Relaxed structures: R-3c FeBO3(0001) on Fm-3m K2Se(111)

4 cells of FeBO3(0001) on 3 of K2Se(111), with [1-210] along [1-21]; the film is strained by +1.4% and +1.4% in the plane and −0.6% along its normal. The learned potential PET-MAD placed the film on the substrate, for up to three pairs of terminations. DFT then relaxed up to 6 Å on each side of the interface, with the rest of the substrate held and the rest of the film rigid, and the same atoms of each slab alone.

The interface (32 B, 32 Fe, 30 K, 96 O and 15 Se atoms), relaxed in r2SCAN+rVV10:
205
Lattice="0 9.3523 0 -8.0993 -4.6761 0 0 0 56" pbc="T T F"
K -5.401 -3.112 7.437
K -2.702 1.564 7.437
K -0.002 6.24 7.437
Se -2.699 -1.555 8.513
Se -5.399 3.121 8.513
Se 0 3.121 8.513
K -8.094 -4.668 9.644
K -5.394 0.008 9.644
K -2.694 4.685 9.644
K -2.7 -1.559 11.832
K -5.4 3.117 11.832
K 0 3.117 11.832
Se -5.4 0 12.934
Se 0 0 12.934
Se -2.7 4.676 12.934
K -5.4 -3.117 14.036
K -2.7 1.559 14.036
K 0 6.235 14.036
K -5.4 0 16.24
K 0 0 16.24
K -2.7 4.676 16.24
Se -5.4 -3.117 17.343
Se -2.7 1.559 17.343
Se 0 6.235 17.343
K -2.7 -1.559 18.445
K -5.4 3.117 18.445
K 0 3.117 18.445
K -5.4 -3.117 20.649
K -2.7 1.559 20.649
K 0 6.235 20.649
Se -2.7 -1.559 21.751
Se -5.4 3.117 21.751
Se 0 3.117 21.751
K -2.694 4.672 22.834
K -5.444 0.001 22.864
K -8.041 4.69 22.918
K -2.648 -1.413 25.016
K -5.321 3.097 25.235
K -0.101 3.102 25.277
Se -5.417 -0.039 26.098
Se -2.722 4.909 26.085
Se -8.055 4.688 26.241
K -5.314 -2.943 27.672
K -8.071 1.634 27.666
K -2.898 0.325 28.228
O -3.379 7.348 29.728
O -5.863 -1.433 29.824
B -6.052 -0.078 29.813
O -7.327 0.395 29.825
O -5.007 0.863 29.83
O -1.764 5.635 29.797
B -2.075 6.956 29.797
O -1.101 7.971 29.772
Fe -0.641 4.75 31.008
Fe -4.7 -2.263 31.054
Fe -0.709 -0.304 31.225
Fe -4.778 2.038 31.238
O -0.506 1.506 31.879
O -4.553 3.848 31.882
O -6.211 -3.201 32.012
B -7.401 -2.489 32.014
O -2.157 3.82 31.993
B -3.346 4.527 32.003
O -3.255 1.221 32.123
O -7.301 3.552 32.112
O -7.42 -1.125 32.178
B -7.409 2.191 32.248
O -3.369 5.895 32.158
O -2.219 -0.901 32.278
O -4.581 -0.756 32.27
B -3.356 -0.139 32.256
O -6.265 1.438 32.297
O -0.534 6.255 32.253
Fe -1.978 2.243 33.321
Fe -6.029 4.574 33.327
Fe -6.137 -0.202 33.439
Fe -2.077 6.812 33.432
O -7.588 -4.108 34.482
B -0.678 -0.139 34.541
O -1.875 0.549 34.534
B -4.727 2.198 34.544
O -5.923 2.889 34.537
O -3.538 2.907 34.483
O -0.672 3.134 34.54
O -4.717 5.472 34.537
B -4.73 -2.505 34.572
O -5.93 -1.826 34.56
O -3.542 -1.807 34.582
O -7.597 0.531 34.587
O -4.719 0.814 34.557
B -0.684 4.509 34.571
O -1.884 5.189 34.554
O -0.669 7.828 34.551
Fe -7.429 -2.489 35.741
Fe -3.379 -0.151 35.741
Fe -7.429 2.187 35.741
Fe -3.379 4.525 35.741
O -6.071 -3.434 36.931
O -2.021 -1.096 36.931
O -4.876 -0.854 36.931
O -7.289 -0.841 36.931
B -6.079 -0.151 36.931
O -6.071 1.242 36.931
O -3.24 1.497 36.931
O -0.826 1.484 36.931
B -2.029 2.187 36.931
O -2.021 3.581 36.931
O -7.289 3.835 36.931
O -4.876 3.822 36.931
B -6.079 4.525 36.931
O -3.24 6.173 36.931
O -0.826 6.16 36.931
B -2.029 6.863 36.931
Fe -4.729 -2.49 38.124
Fe -0.68 -0.151 38.124
Fe -4.729 2.187 38.124
Fe -0.68 4.525 38.124
O -7.437 -3.882 39.314
B -7.428 -2.489 39.315
O -6.217 -1.801 39.317
O -3.388 -1.544 39.314
B -3.378 -0.151 39.315
O -2.167 0.537 39.317
O -4.58 0.554 39.318
O -7.437 0.794 39.314
B -7.428 2.187 39.315
O -6.217 2.875 39.317
O -0.53 2.892 39.318
O -3.388 3.132 39.314
B -3.378 4.525 39.315
O -4.58 5.23 39.318
O -2.167 5.213 39.317
O -0.53 7.568 39.318
Fe -6.079 -0.151 40.506
Fe -2.029 2.187 40.506
Fe -6.079 4.525 40.506
Fe -2.029 6.863 40.506
O -5.939 -3.179 41.696
B -4.729 -2.489 41.696
O -4.721 -1.096 41.696
O -7.576 -0.854 41.696
O -1.89 -0.841 41.696
B -0.679 -0.151 41.696
O -0.671 1.242 41.696
O -5.939 1.497 41.696
O -3.526 1.484 41.696
B -4.729 2.187 41.696
O -4.721 3.58 41.696
O -7.576 3.822 41.696
O -1.89 3.835 41.696
B -0.679 4.525 41.696
O -0.671 5.919 41.696
O -3.526 6.16 41.696
Fe -7.429 -2.49 42.889
Fe -3.379 -0.151 42.889
Fe -7.429 2.187 42.889
Fe -3.379 4.525 42.889
O -3.205 -1.774 44.033
O -6.059 -1.517 43.995
B -6.065 -0.138 44.023
O -7.255 0.564 44.033
B -2.034 2.169 44.036
O -0.836 2.864 44.02
B -6.084 4.507 44.036
O -4.886 5.202 44.02
O -2.009 5.497 43.995
B -2.016 6.876 44.023
O -7.295 -4.17 44.05
O -4.867 0.555 44.064
O -2.05 0.778 44.111
O -3.246 2.844 44.05
O -6.099 3.116 44.111
O -0.818 7.569 44.064
Fe -4.701 -2.404 45.148
Fe -0.651 4.611 45.148
Fe -0.703 -0.218 45.252
Fe -4.752 2.12 45.252
O -6.216 -3.144 46.186
O -7.503 -1.138 46.238
O -2.167 3.871 46.186
O -3.453 5.876 46.238
B -7.426 -2.503 46.268
O -4.539 -0.802 46.324
B -3.377 4.512 46.268
O -0.49 6.212 46.324
O -0.467 1.389 46.395
O -4.517 3.727 46.395
B -3.34 -0.183 46.54
B -7.39 2.155 46.54
O -2.121 -0.867 46.562
O -3.329 1.231 46.646
O -6.171 1.471 46.562
O -7.379 3.569 46.646
Fe -1.898 2.317 47.252
Fe -5.947 4.655 47.252
Fe -6.335 -0.3 47.569
Fe -2.285 6.714 47.569
B -4.868 -2.555 48.629
O -3.622 -2.003 48.638
O -5.954 -1.748 48.578
O -7.671 0.335 48.638
O -1.061 3.061 48.63
B -0.818 4.459 48.629
O -1.905 5.266 48.578
O -5.111 5.399 48.63

The strained slab of R-3c FeBO3(0001) alone (32 B, 32 Fe and 96 O atoms), relaxed in r2SCAN+rVV10:
160
Lattice="0 9.3523 0 -8.0993 -4.6761 0 0 0 32" pbc="T T F"
O -3.332 -1.865 6.582
O -5.93 -1.365 6.586
B -6.117 -0.018 6.553
O -7.381 0.472 6.582
O -5.07 0.919 6.588
O -1.88 5.651 6.585
B -2.068 6.998 6.553
O -1.021 7.934 6.587
Fe -4.738 -2.233 7.681
Fe -0.688 4.782 7.681
Fe -0.741 -0.287 7.949
Fe -4.791 2.051 7.949
O -0.539 1.522 8.631
O -4.589 3.86 8.631
O -6.242 -3.192 8.743
B -7.426 -2.471 8.748
O -2.192 3.823 8.743
B -3.375 4.543 8.748
O -7.451 -1.111 8.914
O -3.297 1.238 8.86
O -7.347 3.577 8.861
O -3.402 5.903 8.914
O -2.226 -0.863 9.019
O -4.599 -0.755 8.996
B -3.387 -0.132 8.97
O -6.275 1.475 9.02
B -7.436 2.207 8.971
O -0.548 6.26 8.996
Fe -1.994 2.268 10.012
Fe -6.044 4.606 10.013
Fe -6.157 -0.199 10.119
Fe -2.107 6.816 10.118
O -7.594 -4.1 11.182
B -0.691 -0.125 11.244
O -1.881 0.579 11.235
B -4.741 2.213 11.243
O -5.93 2.916 11.234
O -3.544 2.915 11.182
O -0.695 3.145 11.242
O -4.745 5.483 11.242
B -4.75 -2.489 11.275
O -5.95 -1.813 11.268
O -3.561 -1.798 11.293
O -7.611 0.54 11.293
O -4.737 0.832 11.265
B -0.7 4.525 11.274
O -1.9 5.202 11.268
O -0.687 7.847 11.265
Fe -7.448 -2.476 12.424
Fe -3.399 -0.138 12.424
Fe -7.448 2.2 12.424
Fe -3.399 4.538 12.424
O -6.09 -3.42 13.614
O -2.04 -1.082 13.614
O -7.309 -0.828 13.614
O -4.895 -0.841 13.614
B -6.098 -0.138 13.614
O -6.09 1.256 13.614
O -3.259 1.51 13.614
O -0.846 1.497 13.614
B -2.049 2.2 13.614
O -2.04 3.594 13.614
O -7.309 3.848 13.614
O -4.895 3.835 13.614
B -6.098 4.538 13.614
O -3.259 6.186 13.614
O -0.846 6.173 13.614
B -2.049 6.876 13.614
Fe -4.749 -2.476 14.807
Fe -0.699 -0.138 14.807
Fe -4.749 2.2 14.807
Fe -0.699 4.538 14.807
O -7.457 -3.869 15.996
B -7.448 -2.476 15.998
O -6.237 -1.788 16
O -3.407 -1.531 15.996
B -3.398 -0.138 15.998
O -4.599 0.568 16.001
O -2.187 0.55 16
O -7.457 0.807 15.996
B -7.448 2.2 15.998
O -6.237 2.888 16
O -0.55 2.906 16.001
O -3.407 3.145 15.996
B -3.398 4.538 15.998
O -4.599 5.244 16.001
O -2.187 5.226 16
O -0.55 7.582 16.001
Fe -6.098 -0.138 17.189
Fe -2.049 2.2 17.189
Fe -6.098 4.538 17.189
Fe -2.049 6.876 17.189
O -5.959 -3.166 18.379
B -4.748 -2.476 18.379
O -4.74 -1.082 18.379
O -7.595 -0.841 18.378
O -1.909 -0.828 18.379
B -0.699 -0.138 18.379
O -0.691 1.256 18.379
O -5.959 1.51 18.379
O -3.546 1.497 18.378
B -4.748 2.2 18.379
O -4.74 3.594 18.379
O -7.595 3.835 18.378
O -1.909 3.848 18.379
B -0.699 4.538 18.379
O -0.691 5.932 18.379
O -3.546 6.173 18.378
Fe -7.449 -2.476 19.572
Fe -3.399 -0.138 19.572
Fe -7.449 2.2 19.572
Fe -3.399 4.538 19.572
O -7.315 -4.157 20.733
O -3.225 -1.761 20.716
O -6.079 -1.504 20.678
B -6.085 -0.125 20.705
O -7.275 0.577 20.716
O -4.887 0.569 20.747
B -2.054 2.182 20.719
O -3.265 2.858 20.733
O -0.856 2.877 20.703
B -6.104 4.521 20.719
O -4.905 5.216 20.703
O -2.029 5.51 20.678
B -2.035 6.889 20.705
O -0.837 7.583 20.747
O -2.069 0.791 20.794
O -6.119 3.13 20.794
Fe -4.721 -2.39 21.831
Fe -0.671 4.624 21.831
Fe -0.722 -0.205 21.935
Fe -4.772 2.134 21.935
O -6.236 -3.13 22.869
O -7.522 -1.125 22.921
O -2.186 3.884 22.869
O -3.472 5.889 22.921
B -7.446 -2.489 22.951
O -4.559 -0.789 23.006
B -3.396 4.525 22.951
O -0.509 6.225 23.006
O -0.487 1.403 23.078
O -4.536 3.741 23.078
O -2.14 -0.854 23.245
B -3.359 -0.169 23.222
O -6.19 1.484 23.245
B -7.409 2.169 23.222
O -3.349 1.245 23.329
O -7.398 3.583 23.329
Fe -1.917 2.33 23.934
Fe -5.967 4.668 23.934
Fe -6.354 -0.287 24.252
Fe -2.304 6.727 24.252
B -4.887 -2.542 25.312
O -3.641 -1.99 25.321
O -5.974 -1.735 25.261
O -7.691 0.348 25.321
O -1.08 3.074 25.313
B -0.838 4.472 25.312
O -1.924 5.279 25.261
O -5.13 5.412 25.313
